Relaxed structures: SrPdSi3

In SrPdSi3, every Pd atom was replaced by Zn, Rh or Pt. Each began in the structure of SrPdSi3, and the atoms and the lattice relaxed within its symmetry.

SrPdSi3 (I4mm), relaxed in rev-vdW-DF2 (VASP):
{"group": "I4mm", "cell": {"a": 4.328, "c": 9.964}, "sites": [["Pd", "2a", 0, 0, 0.6419], ["Si", "2a", 0, 0, 0.3938], ["Si", "4b", 0, 0.5, 0.257], ["Sr", "2a", 0, 0, 0.0015]]}

SrPdSi3 (I4mm), relaxed in OFR2 (VASP):
{"group": "I4mm", "cell": {"a": 4.307, "c": 9.924}, "sites": [["Pd", "2a", 0, 0, 0.6425], ["Si", "2a", 0, 0, 0.394], ["Si", "4b", 0, 0.5, 0.2568], ["Sr", "2a", 0, 0, 0.0011]]}

SrPdSi3 (I4mm), relaxed in r2SCAN+SOC (our DFT code):
{"group": "I4mm", "cell": {"a": 4.312, "c": 10.007}, "sites": [["Pd", "2a", 0, 0, 0.6424], ["Si", "2a", 0, 0, 0.3933], ["Si", "4b", 0, 0.5, 0.2571], ["Sr", "2a", 0, 0, 0.0012]]}

SrPdSi3 (I4mm), relaxed in HSE06 (our DFT code):
{"group": "I4mm", "cell": {"a": 4.288, "c": 10.043}, "sites": [["Pd", "2a", 0, 0, 0.6421], ["Si", "2a", 0, 0, 0.395], ["Si", "4b", 0, 0.5, 0.2569], ["Sr", "2a", 0, 0, 0.0002]]}

SrZnSi3 (I4mm), relaxed in r2SCAN (our DFT code):
{"group": "I4mm", "cell": {"a": 4.473, "c": 9.654}, "sites": [["Si", "2a", 0, 0, 0.3776], ["Si", "4b", 0, 0.5, 0.2627], ["Sr", "2a", 0, 0, 0.0111], ["Zn", "2a", 0, 0, 0.6372]]}

SrZnSi3 (I4mm), relaxed in PBEsol (our DFT code):
{"group": "I4mm", "cell": {"a": 4.442, "c": 9.55}, "sites": [["Si", "2a", 0, 0, 0.3785], ["Si", "4b", 0, 0.5, 0.2624], ["Sr", "2a", 0, 0, 0.0108], ["Zn", "2a", 0, 0, 0.6371]]}

SrZnSi3 (I4mm), relaxed in rev-vdW-DF2 (VASP):
{"group": "I4mm", "cell": {"a": 4.491, "c": 9.621}, "sites": [["Si", "2a", 0, 0, 0.3779], ["Si", "4b", 0, 0.5, 0.2627], ["Sr", "2a", 0, 0, 0.0113], ["Zn", "2a", 0, 0, 0.6366]]}

SrZnSi3 (I4mm), relaxed in OFR2 (VASP):
{"group": "I4mm", "cell": {"a": 4.461, "c": 9.574}, "sites": [["Si", "2a", 0, 0, 0.3784], ["Si", "4b", 0, 0.5, 0.2621], ["Sr", "2a", 0, 0, 0.0107], ["Zn", "2a", 0, 0, 0.6378]]}

SrZnSi3 (I4mm), relaxed in r2SCAN+SOC (our DFT code):
{"group": "I4mm", "cell": {"a": 4.472, "c": 9.657}, "sites": [["Si", "2a", 0, 0, 0.3778], ["Si", "4b", 0, 0.5, 0.2626], ["Sr", "2a", 0, 0, 0.0111], ["Zn", "2a", 0, 0, 0.6372]]}

SrZnSi3 (I4mm), relaxed in HSE06 (our DFT code):
{"group": "I4mm", "cell": {"a": 4.457, "c": 9.771}, "sites": [["Si", "2a", 0, 0, 0.3795], ["Si", "4b", 0, 0.5, 0.2627], ["Sr", "2a", 0, 0, 0.0108], ["Zn", "2a", 0, 0, 0.6354]]}

SrRhSi3 (I4mm), relaxed in PBEsol (our DFT code):
{"group": "I4mm", "cell": {"a": 4.229, "c": 9.92}, "sites": [["Rh", "2a", 0, 0, 0.6447], ["Si", "2a", 0, 0, 0.4027], ["Si", "4b", 0, 0.5, 0.2534], ["Sr", "2a", 0, 0, 0.997]]}

SrRhSi3 (I4mm), relaxed in rev-vdW-DF2 (VASP):
{"group": "I4mm", "cell": {"a": 4.274, "c": 9.961}, "sites": [["Rh", "2a", 0, 0, 0.6447], ["Si", "2a", 0, 0, 0.4016], ["Si", "4b", 0, 0.5, 0.2535], ["Sr", "2a", 0, 0, 0.998]]}

SrRhSi3 (I4mm), relaxed in OFR2 (VASP):
{"group": "I4mm", "cell": {"a": 4.252, "c": 9.926}, "sites": [["Rh", "2a", 0, 0, 0.6451], ["Si", "2a", 0, 0, 0.4019], ["Si", "4b", 0, 0.5, 0.2533], ["Sr", "2a", 0, 0, 0.9976]]}

SrRhSi3 (I4mm), relaxed in r2SCAN+SOC (our DFT code):
{"group": "I4mm", "cell": {"a": 4.258, "c": 9.994}, "sites": [["Rh", "2a", 0, 0, 0.6452], ["Si", "2a", 0, 0, 0.4012], ["Si", "4b", 0, 0.5, 0.2535], ["Sr", "2a", 0, 0, 0.9977]]}

SrRhSi3 (I4mm), relaxed in HSE06 (our DFT code):
{"group": "I4mm", "cell": {"a": 4.221, "c": 10.039}, "sites": [["Rh", "2a", 0, 0, 0.6455], ["Si", "2a", 0, 0, 0.4035], ["Si", "4b", 0, 0.5, 0.2531], ["Sr", "2a", 0, 0, 0.996]]}

SrPtSi3 (I4mm), relaxed in rev-vdW-DF2 (VASP):
{"group": "I4mm", "cell": {"a": 4.342, "c": 9.867}, "sites": [["Pt", "2a", 0, 0, 0.6431], ["Si", "2a", 0, 0, 0.3955], ["Si", "4b", 0, 0.5, 0.2564], ["Sr", "2a", 0, 0, 0.9997]]}

SrPtSi3 (I4mm), relaxed in OFR2 (VASP):
{"group": "I4mm", "cell": {"a": 4.321, "c": 9.83}, "sites": [["Pt", "2a", 0, 0, 0.6436], ["Si", "2a", 0, 0, 0.3959], ["Si", "4b", 0, 0.5, 0.2561], ["Sr", "2a", 0, 0, 0.9995]]}

SrPtSi3 (I4mm), relaxed in r2SCAN+SOC (our DFT code):
{"group": "I4mm", "cell": {"a": 4.324, "c": 9.88}, "sites": [["Pt", "2a", 0, 0, 0.6438], ["Si", "2a", 0, 0, 0.3962], ["Si", "4b", 0, 0.5, 0.2561], ["Sr", "2a", 0, 0, 0.999]]}

SrPtSi3 (I4mm), relaxed in HSE06 (our DFT code):
{"group": "I4mm", "cell": {"a": 4.309, "c": 9.893}, "sites": [["Pt", "2a", 0, 0, 0.6436], ["Si", "2a", 0, 0, 0.397], ["Si", "4b", 0, 0.5, 0.256], ["Sr", "2a", 0, 0, 0.9985]]}
